Relaxed surfaces of Ca3Sn2O7 (Cmc21)

Miller indices refer to the conventional cell with roughly a = 19.9 Å, b = 5.6 Å, c = 5.8 Å. A slab's termination, or an adsorbate's site, needn't be the most stable one. Unless it was free, the lattice is the bulk crystal's, which may come from another functional.

A (100) slab (12 Ca, 28 O and 8 Sn atoms), relaxed in r2SCAN+rVV10:
48
Lattice="5.5423 0 0 0 5.7054 0 0 0 32.6909" pbc="T T F"
O 4.647 0.047 7.526
O 0.896 2.899 7.526
Ca 1.248 0.651 7.727
Ca 4.295 3.504 7.727
O 3.108 2.044 9.079
O 2.434 4.896 9.079
Sn 4.137 0.302 9.468
Sn 1.405 3.155 9.468
O 0.321 1.405 9.893
O 5.221 4.258 9.893
O 3.58 0.515 11.441
Ca 4.231 2.827 11.443
O 1.962 3.368 11.441
Ca 1.311 5.68 11.443
O 0.291 1.435 12.976
O 5.251 4.288 12.976
Sn 4.151 0.294 13.409
Sn 1.391 3.147 13.409
O 3.06 1.994 13.818
O 2.482 4.846 13.818
Ca 1.343 0.621 15.2
Ca 4.199 3.473 15.2
O 4.656 0.088 15.374
O 0.887 2.941 15.374
O 1.884 0.088 17.317
O 3.658 2.941 17.317
Ca 4.114 0.621 17.491
Ca 1.428 3.473 17.491
O 0.289 1.994 18.873
O 5.254 4.846 18.873
Sn 1.38 0.294 19.282
Sn 4.163 3.147 19.282
O 3.062 1.435 19.715
O 2.48 4.288 19.715
Ca 1.46 2.827 21.248
Ca 4.083 5.68 21.248
O 0.809 0.515 21.25
O 4.733 3.368 21.25
O 3.092 1.405 22.798
O 2.45 4.258 22.798
Sn 1.366 0.302 23.223
Sn 4.176 3.155 23.223
O 0.337 2.044 23.612
O 5.205 4.896 23.612
Ca 4.019 0.651 24.964
Ca 1.523 3.504 24.964
O 1.876 0.047 25.165
O 3.667 2.899 25.165

A (110) slab (12 Ca, 28 O and 8 Sn atoms), relaxed in r2SCAN+rVV10:
48
Lattice="5.7054 0 0 0 10.1914 0 0 0 26.4231" pbc="T T F"
O 2.259 6.212 7.805
O 5.695 4.179 8.237
Ca 3.448 4.379 8.197
O 5.626 7.952 8.554
Sn 0.526 6.013 8.716
O 2.225 9.867 8.941
Ca 3.327 7.846 8.991
Sn 0.515 9.448 9.808
O 4.328 5.893 9.886
O 2.894 3.286 10.082
Ca 3.383 1.035 10.312
O 0.038 1.097 10.477
Ca 0.507 3.349 10.451
O 1.352 5.658 10.526
O 4.391 8.905 10.829
Sn 3.125 4.957 11.315
O 1.388 8.578 11.408
Ca 5.614 6.861 11.851
O 4.796 4.118 12.194
O 2.838 0.584 12.458
O 3.36 6.673 12.48
Sn 3.129 8.74 12.512
O 1.951 3.983 12.721
Ca 0.492 0.253 12.772
Ca 3.344 2.404 13.651
O 4.804 8.865 13.702
Sn 0.276 4.108 13.911
O 0.507 6.175 13.943
O 5.691 2.073 13.965
O 1.944 8.729 14.229
Ca 2.761 5.987 14.572
O 4.24 4.27 15.015
Sn 0.273 7.891 15.108
O 1.538 3.943 15.594
O 2.891 1.559 15.946
O 4.205 7.19 15.897
Ca 3.36 9.499 15.972
Ca 0.531 1.622 16.111
O 0.041 9.561 16.341
O 1.475 6.955 16.537
Sn 3.367 3.4 16.615
Ca 0.474 5.001 17.432
O 5.078 2.98 17.482
Sn 3.379 6.834 17.708
O 2.773 4.895 17.869
Ca 0.595 8.469 18.226
O 2.842 8.669 18.186
O 5.112 6.635 18.618

A (010) slab (24 Ca, 56 O and 16 Sn atoms), relaxed in r2SCAN+rVV10:
96
Lattice="5.7054 0 0 0 19.6149 0 0 0 25.5261" pbc="T T F"
O 2.229 1.953 7.685
O 1.34 8.081 7.689
O 1.34 11.534 7.689
O 2.229 17.662 7.685
O 5.66 0 7.885
Ca 3.332 0 8.254
O 2.961 5.841 8.276
O 2.961 13.774 8.276
Ca 0.557 6.047 8.351
Ca 0.557 13.568 8.351
Ca 0.184 9.807 8.521
Sn 0.518 1.83 8.631
Ca 3.405 3.681 8.594
Ca 3.405 15.934 8.594
Sn 0.518 17.785 8.631
Sn 3.008 7.801 8.701
Sn 3.008 11.814 8.701
O 0.079 3.814 8.764
O 0.079 15.801 8.764
O 3.538 9.807 8.904
O 4.857 7.444 9.603
O 4.857 12.171 9.603
O 4.381 1.592 9.71
O 4.381 18.023 9.71
O 1.378 1.527 10.43
O 1.378 18.088 10.43
O 2.058 7.561 10.471
O 2.058 12.054 10.471
O 2.891 3.904 10.808
O 0.48 9.807 10.826
O 2.891 15.711 10.808
Ca 0.557 3.7 11.229
Ca 0.557 15.914 11.229
Ca 5.649 0 11.354
Sn 3.157 1.962 11.372
Ca 3.427 5.991 11.435
Sn 0.241 7.832 11.366
Sn 0.241 11.783 11.366
Ca 3.427 13.624 11.435
Sn 3.157 17.653 11.372
Ca 2.797 9.807 11.456
O 0.062 5.843 11.813
O 0.062 13.772 11.813
O 3.389 0 11.961
O 4.229 8.249 12.432
O 4.229 11.366 12.432
O 4.822 2.426 12.492
O 4.822 17.188 12.492
O 1.97 2.426 13.034
O 1.97 17.188 13.034
O 1.376 8.249 13.094
O 1.376 11.366 13.094
O 0.536 0 13.565
O 2.914 5.843 13.713
O 2.914 13.772 13.713
Ca 0.574 5.991 14.091
Ca 5.65 9.807 14.07
Ca 0.574 13.624 14.091
Ca 2.796 0 14.172
Sn 0.304 1.962 14.154
Sn 3.094 7.832 14.16
Sn 3.094 11.783 14.16
Sn 0.304 17.653 14.154
Ca 3.41 3.7 14.297
Ca 3.41 15.914 14.297
O 0.039 3.904 14.718
O 3.333 9.807 14.7
O 0.039 15.711 14.718
O 4.231 1.527 15.096
O 4.911 7.561 15.055
O 4.911 12.054 15.055
O 4.231 18.088 15.096
O 1.528 1.592 15.816
O 1.528 18.023 15.816
O 2.004 7.444 15.923
O 2.004 12.171 15.923
O 0.685 9.807 16.622
O 2.931 3.814 16.762
Sn 0.156 7.801 16.825
Sn 0.156 11.814 16.825
O 2.931 15.801 16.762
Sn 3.371 1.83 16.895
Ca 0.552 3.681 16.932
Ca 0.552 15.934 16.932
Sn 3.371 17.785 16.895
Ca 3.037 9.807 17.005
O 0.108 5.841 17.25
Ca 3.409 6.047 17.175
Ca 3.409 13.568 17.175
O 0.108 13.774 17.25
Ca 0.479 0 17.272
O 2.807 0 17.641
O 5.081 1.953 17.841
O 4.193 8.081 17.837
O 4.193 11.534 17.837
O 5.081 17.662 17.841

A (100) slab (18 Ca, 42 O and 12 Sn atoms), relaxed in r2SCAN+rVV10 with the first 28 atoms held:
72
Lattice="5.5423 0 0 0 5.7054 0 0 0 42.4984" pbc="T T F"
O 4.656 0.089 15.373
O 0.886 2.941 15.373
O 1.885 0.089 17.317
O 3.657 2.941 17.317
Ca 4.114 0.622 17.49
Ca 1.429 3.475 17.49
O 0.289 1.995 18.872
O 5.253 4.848 18.872
Sn 1.379 0.296 19.282
Sn 4.163 3.149 19.282
O 3.062 1.436 19.715
O 2.48 4.288 19.715
O 0.805 0.515 21.249
Ca 1.462 2.832 21.249
O 4.737 3.368 21.249
Ca 4.08 5.685 21.249
O 3.062 1.436 22.783
O 2.48 4.288 22.783
Sn 1.379 0.296 23.216
Sn 4.163 3.149 23.216
O 0.289 1.995 23.626
O 5.253 4.848 23.626
Ca 4.114 0.622 25.008
Ca 1.429 3.475 25.008
O 1.885 0.089 25.181
O 3.657 2.941 25.181
O 4.656 0.089 27.125
O 0.886 2.941 27.125
O 4.647 0.047 7.526
O 0.896 2.899 7.526
Ca 1.248 0.651 7.727
Ca 4.295 3.504 7.727
O 3.108 2.044 9.079
O 2.434 4.896 9.079
Sn 4.137 0.302 9.468
Sn 1.405 3.155 9.468
O 0.321 1.405 9.893
O 5.221 4.258 9.893
O 3.58 0.515 11.441
Ca 4.231 2.827 11.443
O 1.962 3.368 11.441
Ca 1.311 5.68 11.443
O 0.291 1.435 12.976
O 5.251 4.288 12.976
Sn 4.151 0.294 13.409
Sn 1.391 3.147 13.409
O 3.06 1.994 13.818
O 2.482 4.846 13.818
Ca 1.343 0.621 15.2
Ca 4.199 3.473 15.2
Ca 1.343 0.621 27.298
Ca 4.199 3.473 27.298
O 3.06 1.994 28.68
O 2.482 4.846 28.68
Sn 4.151 0.294 29.089
Sn 1.391 3.147 29.089
O 0.291 1.435 29.523
O 5.251 4.288 29.523
O 3.58 0.515 31.058
Ca 4.231 2.827 31.056
O 1.962 3.368 31.058
Ca 1.311 5.68 31.056
O 0.321 1.405 32.605
O 5.221 4.258 32.605
Sn 4.137 0.302 33.03
Sn 1.405 3.155 33.03
O 3.108 2.044 33.42
O 2.434 4.896 33.42
Ca 1.248 0.651 34.772
Ca 4.295 3.504 34.772
O 4.647 0.047 34.973
O 0.896 2.899 34.973
